Relaxed surfaces of Mg3Zr5 (Pmm2)

Miller indices refer to the conventional cell with roughly a = 3.2 Å, b = 6.4 Å, c = 9.1 Å. A slab's termination, or an adsorbate's site, needn't be the most stable one. Unless it was free, the lattice is the bulk crystal's, which may come from another functional.

A (011) slab (6 Mg and 10 Zr atoms), relaxed in RPBE with the first 8 atoms held:
16
Lattice="3.195 0 0 0 11.2307 0 0 0 22.984" pbc="T T F"
Zr 0 5.786 6.212
Mg 1.597 2.885 6.255
Zr 1.597 8.344 6.397
Zr 0 11.193 6.493
Mg 1.597 4.588 8.905
Zr 1.597 10.211 8.949
Zr 0 1.72 8.966
Mg 0 7.356 8.952
Zr 1.597 0.859 11.6
Zr 0 3.642 11.565
Mg 1.597 6.51 11.575
Zr 0 9.365 11.554
Zr 1.597 2.806 14.07
Zr 0 5.415 14.106
Mg 1.597 8.298 14.221
Mg 0 11.1 14.234

A (011) slab (6 Mg and 10 Zr atoms), relaxed in RPBE with the first 8 atoms held:
16
Lattice="3.195 0 0 0 11.2307 0 0 0 22.984" pbc="T T F"
Mg 1.597 8.222 6.293
Mg 0 11.023 6.292
Zr 1.597 2.716 6.404
Zr 0 5.336 6.375
Zr 1.597 0.787 8.942
Zr 0 3.569 8.893
Mg 1.597 6.441 8.919
Zr 0 9.289 8.966
Zr 0 1.613 11.519
Mg 0 7.254 11.524
Zr 1.597 10.041 11.524
Mg 1.597 4.533 11.696
Zr 0 11.06 13.965
Zr 1.597 8.203 14.064
Mg 1.597 2.748 14.263
Zr 0 5.666 14.342

A (011) slab with O added as an adsorbate (12 Mg, 1 O and 20 Zr atoms), relaxed in RPBE with the first 16 atoms held:
33
Lattice="6.3899 0 0 0 11.2307 0 0 0 22.984" pbc="T T F"
Zr 0 5.786 6.212
Zr 3.195 5.786 6.212
Mg 1.597 2.885 6.255
Mg 4.792 2.885 6.255
Zr 1.597 8.344 6.397
Zr 4.792 8.344 6.397
Zr 0 11.193 6.493
Zr 3.195 11.193 6.493
Mg 1.597 4.588 8.905
Mg 4.792 4.588 8.905
Zr 1.597 10.211 8.949
Zr 4.792 10.211 8.949
Zr 0 1.72 8.966
Zr 3.195 1.72 8.966
Mg 0 7.356 8.952
Mg 3.195 7.356 8.952
Zr 0.002 9.361 11.541
Zr 3.192 9.361 11.541
Zr 1.597 0.833 11.561
Zr 4.792 0.851 11.594
Zr 3.197 3.641 11.592
Zr 6.387 3.641 11.591
Mg 1.597 6.503 11.593
Mg 4.792 6.514 11.557
Zr 4.792 2.775 14.011
Zr 1.596 2.759 14.122
Zr 3.215 5.503 14.17
Zr 6.369 5.503 14.169
Mg 1.596 8.348 14.152
Mg 3.196 11.124 14.236
Mg 6.386 11.124 14.236
Mg 4.791 8.309 14.257
O 1.596 4.626 15.093

A (011) slab with O added as an adsorbate (12 Mg, 1 O and 20 Zr atoms), relaxed in RPBE with the first 16 atoms held:
33
Lattice="6.3899 0 0 0 11.2307 0 0 0 22.984" pbc="T T F"
Mg 1.597 8.222 6.293
Mg 4.792 8.222 6.293
Mg 0 11.023 6.292
Mg 3.195 11.023 6.292
Zr 1.597 2.716 6.404
Zr 4.792 2.716 6.404
Zr 0 5.336 6.375
Zr 3.195 5.336 6.375
Zr 1.597 0.787 8.942
Zr 4.792 0.787 8.942
Zr 0 3.569 8.893
Zr 3.195 3.569 8.893
Mg 1.597 6.441 8.919
Mg 4.792 6.441 8.919
Zr 0 9.289 8.966
Zr 3.195 9.289 8.966
Zr 0.009 1.634 11.519
Zr 3.187 1.634 11.518
Zr 1.597 10.101 11.521
Zr 4.793 10.062 11.483
Mg 0.032 7.276 11.56
Mg 3.164 7.277 11.561
Mg 1.598 4.529 11.698
Mg 4.793 4.559 11.698
Zr 4.795 8.262 13.95
Zr 3.217 11.082 13.99
Zr 6.368 11.082 13.991
Mg 1.598 2.754 14.229
Zr 1.598 8.373 14.224
Mg 4.793 2.779 14.303
Zr 3.204 5.61 14.359
Zr 6.381 5.608 14.36
O 1.598 6.515 15.266

A (011) slab with O added as an adsorbate (12 Mg, 1 O and 20 Zr atoms), relaxed in RPBE with the first 16 atoms held:
33
Lattice="6.3899 0 0 0 11.2307 0 0 0 22.984" pbc="T T F"
Mg 1.597 8.222 6.293
Mg 4.792 8.222 6.293
Mg 0 11.023 6.292
Mg 3.195 11.023 6.292
Zr 1.597 2.716 6.404
Zr 4.792 2.716 6.404
Zr 0 5.336 6.375
Zr 3.195 5.336 6.375
Zr 1.597 0.787 8.942
Zr 4.792 0.787 8.942
Zr 0 3.569 8.893
Zr 3.195 3.569 8.893
Mg 1.597 6.441 8.919
Mg 4.792 6.441 8.919
Zr 0 9.289 8.966
Zr 3.195 9.289 8.966
Zr 3.195 1.646 11.524
Zr 0 1.67 11.517
Zr 1.604 10.143 11.516
Zr 4.786 10.143 11.516
Mg 1.589 4.582 11.646
Mg 4.801 4.582 11.646
Mg 0 7.327 11.621
Mg 3.195 7.381 11.558
Zr 0 11.162 13.946
Zr 3.195 11.148 14.035
Zr 3.195 5.69 14.088
Mg 1.606 2.823 14.272
Mg 4.784 2.823 14.272
Zr 1.625 8.406 14.341
Zr 4.765 8.406 14.341
Zr 0 5.64 14.389
O 0 7.468 15.296
